Relaxed structures from a DFT study of Ge on C's site in SiC (P63mc); 4H polytype, hexagonal (h) C site

They can include metastable forms, forms that only their symmetry keeps from distorting, and reference structures, such as a clean host or a free molecule. Many lattices were held, and may come from another functional.

A supercell with the defect (35 C, 1 Ge and 36 Si atoms, charge +2, net moment 2 μB), relaxed in r2SCAN:
72
Lattice="9.228 0 0 4.614 7.9917 0 0 0 10.0714" pbc="T T T"
Si 4.615 2.66 0.007
Si 6.155 5.328 0.007
Si 9.229 5.329 0
Si 12.303 5.327 0.007
Si 7.693 7.989 0
Si 10.765 7.989 0
C 1.577 2.685 1.811
C 7.652 2.685 1.811
C 4.615 7.946 1.811
C 3.076 -0.001 1.892
C 4.615 2.665 1.888
C 3.078 5.326 1.888
C 6.151 5.326 1.888
C 9.229 5.326 1.892
C 10.768 7.991 1.892
Si 9.229 1.774 2.167
Si 3.08 1.776 2.492
Si 6.15 1.777 2.492
Si 4.615 4.439 2.507
Si 7.688 4.44 2.492
Si 10.77 4.44 2.492
Si 6.153 7.099 2.492
Si 9.229 7.103 2.516
Si 12.305 7.099 2.492
C 3.106 1.768 4.399
C 6.122 1.768 4.399
Ge 9.229 1.775 4.357
C 4.615 4.439 4.408
C 7.682 4.468 4.399
C 10.776 4.469 4.399
C 6.174 7.079 4.399
C 9.229 7.103 4.409
C 12.284 7.081 4.399
Si 4.615 2.674 5.045
Si 3.086 5.321 5.045
Si 6.143 5.322 5.045
Si 9.229 5.341 5.046
Si 7.703 7.983 5.046
Si 10.754 7.984 5.046
Si 1.797 2.811 5.175
Si 7.433 2.812 5.175
Si 4.614 7.693 5.175
C 4.614 2.663 6.923
C 3.077 5.327 6.923
C 6.153 5.326 6.923
C 9.229 5.33 6.92
C 7.694 7.989 6.92
C 10.764 7.989 6.92
C 1.566 2.679 6.987
C 7.663 2.678 6.987
C 4.615 7.959 6.987
Si 1.558 0.875 7.566
Si 4.615 0.884 7.563
Si 7.671 0.876 7.566
Si 3.109 3.569 7.595
Si 6.121 3.57 7.595
Si 9.229 3.573 7.566
Si 4.614 6.178 7.595
Si 7.694 6.216 7.563
Si 10.764 6.216 7.563
C 1.543 0.884 9.439
C 7.686 0.884 9.439
C 3.1 3.564 9.45
C 6.13 3.564 9.45
C 9.228 3.556 9.44
C 4.615 6.188 9.45
C 4.615 0.888 9.45
C 7.69 6.214 9.45
C 10.768 6.214 9.45
Si 1.562 2.676 10.014
Si 7.668 2.676 10.014
Si 4.615 7.964 10.013

A supercell with the defect (127 C, 1 Ge and 128 Si atoms, charge +2, net moment 2 μB), relaxed in r2SCAN:
256
Lattice="12.304 0 0 6.152 10.6556 0 0 0 20.1428" pbc="T T T"
C 1.575 2.684 1.8
C 10.724 2.686 1.798
C 6.151 10.602 1.793
C 3.072 0 1.886
C 9.23 0 1.885
C 4.616 2.666 1.876
C 7.685 2.666 1.875
C 3.079 5.327 1.876
C 6.151 5.326 1.878
C 9.222 5.327 1.876
C 12.303 5.323 1.886
C 4.614 7.984 1.875
C 7.688 7.984 1.875
C 10.764 7.99 1.884
C 13.841 7.99 1.883
C 12.303 10.654 1.883
Si 12.301 1.767 2.172
Si 3.081 1.78 2.487
Si 6.152 1.774 2.5
Si 9.222 1.78 2.486
Si 4.617 4.441 2.504
Si 7.687 4.441 2.504
Si 10.758 4.441 2.49
Si 13.848 4.441 2.488
Si 6.152 7.1 2.503
Si 9.228 7.103 2.503
Si 12.304 7.105 2.51
Si 15.379 7.103 2.5
Si 7.688 9.758 2.487
Si 10.767 9.766 2.51
Si 13.841 9.766 2.509
Si 16.919 9.758 2.484
C 3.121 1.776 4.403
C 6.154 1.77 4.402
C 9.188 1.776 4.402
Ge 12.303 1.779 4.362
C 4.621 4.445 4.408
C 7.689 4.445 4.408
C 10.745 4.482 4.404
C 13.864 4.482 4.403
C 6.155 7.101 4.408
C 9.234 7.108 4.404
C 12.305 7.107 4.409
C 15.376 7.11 4.402
C 7.714 9.73 4.402
C 16.897 9.733 4.4
C 10.769 9.768 4.409
C 13.843 9.769 4.409
Si 4.655 2.68 5.049
Si 7.651 2.682 5.048
Si 6.155 5.33 5.042
Si 12.303 5.346 5.047
Si 3.109 5.358 5.048
Si 9.202 5.362 5.043
Si 4.608 7.949 5.046
Si 7.705 7.952 5.042
Si 10.77 7.994 5.038
Si 13.838 7.996 5.039
Si 9.242 10.647 5.047
Si 15.367 10.649 5.047
Si 12.305 10.65 5.039
Si 1.798 2.817 5.184
Si 10.506 2.824 5.181
Si 6.158 10.346 5.175
C 3.078 0.001 6.925
C 6.153 0.001 6.923
C 9.228 0.001 6.925
C 4.619 2.668 6.931
C 7.687 2.668 6.931
C 3.081 5.331 6.931
C 6.153 5.329 6.928
C 9.225 5.331 6.929
C 12.305 5.33 6.926
C 4.615 7.989 6.93
C 7.69 7.989 6.928
C 10.766 7.993 6.922
C 13.843 7.993 6.922
C 1.572 2.685 7.002
C 10.735 2.684 6.999
C 6.153 10.624 6.993
Si 1.556 0.88 7.587
Si 4.62 0.887 7.567
Si 7.685 0.887 7.566
Si 10.749 0.88 7.585
Si 3.111 3.573 7.618
Si 6.152 3.556 7.575
Si 9.193 3.575 7.616
Si 12.304 3.573 7.589
Si 4.617 6.215 7.574
Si 7.688 6.215 7.573
Si 10.764 6.222 7.567
Si 13.843 6.222 7.567
Si 6.153 8.839 7.613
Si 9.232 8.876 7.567
Si 12.304 8.88 7.561
Si 15.376 8.877 7.566
C 12.303 8.879 9.448
C 1.538 0.887 9.463
C 4.613 0.888 9.452
C 7.689 0.888 9.452
C 10.764 0.887 9.461
C 3.087 3.559 9.482
C 6.151 3.552 9.457
C 9.216 3.559 9.481
C 12.303 3.553 9.464
C 4.614 6.215 9.457
C 7.689 6.216 9.456
C 10.764 6.215 9.452
C 13.842 6.215 9.452
C 6.151 8.867 9.479
C 9.226 8.879 9.452
C 15.38 8.879 9.451
Si 1.54 2.666 10.091
Si 4.62 2.661 10.094
Si 7.683 2.661 10.093
Si 10.763 2.665 10.091
Si 6.152 5.328 10.087
Si 9.227 5.335 10.093
Si 12.304 5.332 10.086
Si 15.381 5.335 10.094
Si 7.696 7.988 10.092
Si 10.767 7.993 10.08
Si 13.84 7.993 10.08
Si 16.912 7.988 10.092
Si 6.152 10.654 10.09
Si 9.231 10.654 10.085
Si 12.304 10.654 10.08
Si 15.376 10.654 10.085
C 0.001 0 11.965
C 3.078 0 11.963
C 6.153 0 11.96
C 9.227 0 11.962
C 1.539 2.665 11.966
C 4.617 2.663 11.968
C 7.688 2.663 11.968
C 10.766 2.665 11.966
C 6.153 5.329 11.964
C 9.229 5.331 11.968
C 12.305 5.33 11.963
C 15.381 5.332 11.968
C 7.693 7.991 11.967
C 10.767 7.993 11.96
C 13.842 7.993 11.959
C 16.916 7.992 11.967
Si 3.079 1.776 12.595
Si 6.154 1.773 12.597
Si 9.229 1.776 12.595
Si 12.305 1.777 12.595
Si 4.616 4.441 12.596
Si 7.691 4.441 12.596
Si 10.768 4.443 12.595
Si 13.843 4.443 12.595
Si 6.153 7.105 12.596
Si 9.233 7.107 12.597
Si 12.305 7.107 12.593
Si 15.378 7.107 12.597
Si 7.693 9.769 12.595
Si 10.769 9.768 12.593
Si 13.842 9.768 12.593
Si 16.918 9.769 12.595
C 3.079 1.777 14.482
C 6.155 1.775 14.483
C 9.23 1.777 14.482
C 12.307 1.778 14.481
C 4.617 4.442 14.483
C 7.692 4.442 14.483
C 10.769 4.443 14.482
C 13.844 4.443 14.482
C 6.154 7.106 14.483
C 9.233 7.107 14.482
C 12.306 7.107 14.482
C 15.38 7.107 14.482
C 7.694 9.769 14.481
C 10.77 9.769 14.482
C 13.843 9.769 14.482
C 16.919 9.769 14.481
Si 0.001 0 15.098
Si 3.08 0 15.101
Si 6.154 0 15.105
Si 9.227 0 15.101
Si 1.54 2.665 15.098
Si 4.617 2.663 15.1
Si 7.69 2.663 15.1
Si 10.767 2.665 15.098
Si 6.154 5.329 15.103
Si 9.23 5.331 15.1
Si 12.306 5.332 15.101
Si 15.381 5.331 15.1
Si 7.694 7.992 15.099
Si 10.769 7.994 15.105
Si 13.842 7.994 15.105
Si 16.917 7.992 15.1
C 1.541 2.665 16.983
C 4.617 2.662 16.984
C 7.687 2.662 16.984
C 10.764 2.665 16.983
C 6.152 5.328 16.989
C 9.229 5.332 16.984
C 12.304 5.331 16.986
C 15.38 5.331 16.984
C 7.694 7.989 16.983
C 10.767 7.992 16.992
C 13.841 7.992 16.992
C 16.915 7.989 16.984
C 6.152 10.652 16.982
C 9.232 10.653 16.986
C 12.304 10.654 16.992
C 15.377 10.653 16.986
Si 1.541 0.885 17.598
Si 4.614 0.886 17.614
Si 7.689 0.886 17.614
Si 10.762 0.885 17.598
Si 3.083 3.555 17.597
Si 6.151 3.551 17.611
Si 9.219 3.556 17.596
Si 12.303 3.555 17.598
Si 4.613 6.214 17.611
Si 7.689 6.215 17.611
Si 10.766 6.216 17.614
Si 13.841 6.216 17.614
Si 6.152 8.868 17.595
Si 9.228 8.878 17.614
Si 12.303 8.879 17.619
Si 15.379 8.878 17.614
C 1.538 0.883 19.491
C 4.612 0.885 19.513
C 7.687 0.885 19.513
C 10.76 0.883 19.491
C 3.091 3.559 19.484
C 6.149 3.55 19.508
C 9.207 3.56 19.483
C 12.301 3.553 19.492
C 4.612 6.212 19.508
C 7.687 6.212 19.508
C 10.763 6.213 19.513
C 13.84 6.213 19.513
C 6.149 8.854 19.481
C 9.225 8.876 19.513
C 12.301 8.877 19.516
C 15.378 8.876 19.513
Si 1.56 2.675 20.064
Si 4.616 2.664 20.121
Si 7.684 2.664 20.12
Si 10.74 2.676 20.063
Si 3.078 5.327 20.121
Si 6.15 5.325 20.125
Si 9.223 5.328 20.121
Si 12.302 5.326 20.125
Si 4.612 7.984 20.119
Si 7.688 7.985 20.12
Si 10.765 7.99 20.132
Si 13.84 7.99 20.131
Si 6.15 10.622 20.061
Si 9.226 10.653 20.124
Si 12.302 10.653 20.131
Si 15.378 10.653 20.124

A supercell with the defect (35 C, 1 Ge and 36 Si atoms, charge +2, net moment 2 μB), relaxed in HSE06 with r2SCAN's correction to the forces for the k-mesh:
72
Lattice="9.2062 0 0 4.6031 7.9728 0 0 0 10.0483" pbc="T T T"
Si 6.136 5.316 0.003
Si 12.272 5.316 0.008
C 1.575 2.691 1.792
C 7.619 2.693 1.781
C 4.601 7.948 1.816
C 3.067 0.003 1.884
C 6.137 0.003 1.883
C 4.601 2.665 1.875
C 6.134 5.323 1.882
C 9.205 5.317 1.882
C 12.276 5.322 1.885
Si 9.195 1.816 2.141
Si 3.069 1.781 2.475
Si 6.135 1.781 2.469
Si 4.605 4.436 2.495
Si 7.667 4.437 2.474
Si 10.747 4.437 2.48
Si 6.135 7.097 2.486
Si 9.207 7.091 2.504
Si 12.279 7.095 2.488
Ge 9.229 1.757 4.322
C 3.107 1.764 4.379
C 6.117 1.762 4.376
C 4.612 4.433 4.392
C 7.677 4.449 4.381
C 10.753 4.453 4.384
C 6.161 7.074 4.389
C 9.212 7.086 4.393
C 12.262 7.074 4.389
Si 4.605 2.668 5.022
Si 3.084 5.31 5.031
Si 6.13 5.315 5.026
Si 9.211 5.326 5.031
Si 7.688 7.965 5.031
Si 10.73 7.963 5.031
Si 1.81 2.802 5.169
Si 7.388 2.81 5.155
Si 4.604 7.677 5.196
C 4.607 2.652 6.894
C 3.074 5.312 6.903
C 6.141 5.311 6.899
C 9.209 5.316 6.899
C 7.677 7.968 6.9
C 10.739 7.967 6.9
C 1.567 2.667 6.971
C 7.661 2.659 6.952
C 4.607 7.925 6.994
Si 4.602 0.877 7.541
Si 7.654 0.862 7.548
Si 9.211 3.561 7.541
Si 7.675 6.197 7.541
Si 10.739 6.196 7.542
Si 1.554 0.867 7.552
Si 3.104 3.558 7.573
Si 6.104 3.558 7.561
Si 4.604 6.156 7.588
C 1.535 0.881 9.418
C 4.597 0.883 9.423
C 7.66 0.88 9.414
C 9.2 3.544 9.408
C 3.09 3.555 9.42
C 6.108 3.554 9.41
C 4.598 6.171 9.437
C 7.665 6.196 9.424
C 10.737 6.195 9.425
Si 1.559 2.675 9.98
Si 4.601 2.656 10.044
Si 7.639 2.675 9.975
Si 9.204 5.316 10.041
Si 4.6 7.952 9.992
Si 7.671 7.971 10.044
Si 10.735 7.97 10.043

A supercell with the defect (35 C, 1 Ge and 36 Si atoms, charge +2, net moment 2 μB), relaxed in PBEsol with r2SCAN's correction to the forces for the k-mesh:
72
Lattice="9.2371 0 0 4.6185 7.9995 0 0 0 10.0796" pbc="T T T"
Si 4.615 2.662 0.002
Si 6.156 5.333 0.004
Si 12.309 5.333 0.005
C 1.578 2.693 1.809
C 7.65 2.695 1.802
C 4.618 7.961 1.818
C 3.079 0.001 1.889
C 6.159 0.001 1.889
C 4.616 2.669 1.884
C 3.08 5.334 1.887
C 6.155 5.335 1.885
C 9.236 5.333 1.888
Si 9.231 1.795 2.149
Si 3.083 1.781 2.49
Si 6.156 1.783 2.488
Si 4.62 4.447 2.503
Si 10.782 4.45 2.492
Si 7.696 4.451 2.489
Si 6.161 7.112 2.494
Si 9.24 7.114 2.514
Si 12.318 7.112 2.495
C 3.119 1.773 4.395
C 6.133 1.775 4.393
Ge 9.247 1.776 4.356
C 4.626 4.449 4.405
C 7.699 4.48 4.394
C 10.793 4.48 4.396
C 6.193 7.089 4.397
C 9.247 7.116 4.407
C 12.304 7.094 4.399
Si 4.624 2.678 5.039
Si 3.093 5.331 5.043
Si 6.152 5.331 5.042
Si 9.243 5.349 5.044
Si 7.715 7.994 5.044
Si 10.772 7.997 5.044
Si 1.811 2.818 5.174
Si 7.435 2.824 5.167
Si 4.628 7.703 5.182
C 4.619 2.664 6.919
C 3.081 5.332 6.923
C 6.161 5.331 6.922
C 9.239 5.336 6.92
C 7.703 7.997 6.921
C 10.776 7.997 6.921
C 1.567 2.679 6.99
C 7.676 2.678 6.985
C 4.622 7.963 7
Si 1.558 0.873 7.568
Si 4.618 0.882 7.564
Si 7.679 0.873 7.567
Si 3.112 3.57 7.595
Si 6.123 3.572 7.592
Si 9.238 3.575 7.564
Si 4.617 6.18 7.6
Si 7.7 6.22 7.564
Si 10.774 6.221 7.564
C 1.539 0.882 9.446
C 7.686 0.882 9.445
C 6.125 3.565 9.448
C 9.229 3.556 9.442
C 4.613 0.885 9.453
C 3.096 3.565 9.452
C 4.611 6.191 9.46
C 7.689 6.217 9.453
C 10.771 6.216 9.453
Si 1.559 2.679 10.014
Si 7.667 2.68 10.011
Si 4.615 7.974 10.018
Si 9.233 5.334 10.074
Si 7.697 7.996 10.076
Si 10.771 7.996 10.075
